Relaxed surfaces of TaPd5Te (P4/mmm)

Miller indices refer to the conventional cell with roughly a = 4.0 Å, c = 7.4 Å. A slab's termination, or an adsorbate's site, needn't be the most stable one. Unless it was free, the lattice is the bulk crystal's, which may come from another functional.

A (001) slab (20 Pd, 4 Ta and 4 Te atoms), relaxed in PBEsol:
28
Lattice="5.5367 0 0 0 5.5367 0 0 0 30.5924" pbc="T T F"
Te 2.768 0 7.806
Pd 1.371 1.398 9.552
Pd 4.166 1.398 9.552
Pd 1.371 4.139 9.552
Pd 4.166 4.139 9.552
Ta 0 0 11.396
Pd 0 2.768 11.422
Ta 2.768 2.768 11.396
Pd 2.768 0 11.46
Pd 1.385 1.384 13.341
Pd 4.152 1.384 13.341
Pd 1.385 4.153 13.341
Pd 4.152 4.153 13.341
Te 2.768 0 15.313
Te 0 2.768 15.279
Pd 1.384 1.385 17.251
Pd 4.153 1.385 17.251
Pd 1.384 4.152 17.251
Pd 4.153 4.152 17.251
Pd 0 2.768 19.133
Ta 0 0 19.197
Pd 2.768 0 19.17
Ta 2.768 2.768 19.197
Pd 1.398 1.371 21.04
Pd 4.139 1.371 21.04
Pd 1.398 4.166 21.04
Pd 4.139 4.166 21.04
Te 0 2.768 22.787

A (001) slab (10 Pd, 2 Ta and 2 Te atoms), relaxed in PBEsol with the first 7 atoms held:
14
Lattice="3.915 0 0 0 3.915 0 0 0 28.5809" pbc="T T F"
Ta 0 0 11.373
Pd 1.958 1.958 11.373
Pd 1.958 0 13.285
Pd 0 1.958 13.285
Te 1.958 1.958 15.296
Pd 1.958 0 17.308
Pd 0 1.958 17.308
Te 1.958 1.958 7.656
Pd 1.958 0 9.461
Pd 0 1.958 9.461
Ta 0 0 19.237
Pd 1.958 1.958 19.216
Pd 1.958 0 21.051
Pd 0 1.958 21.051
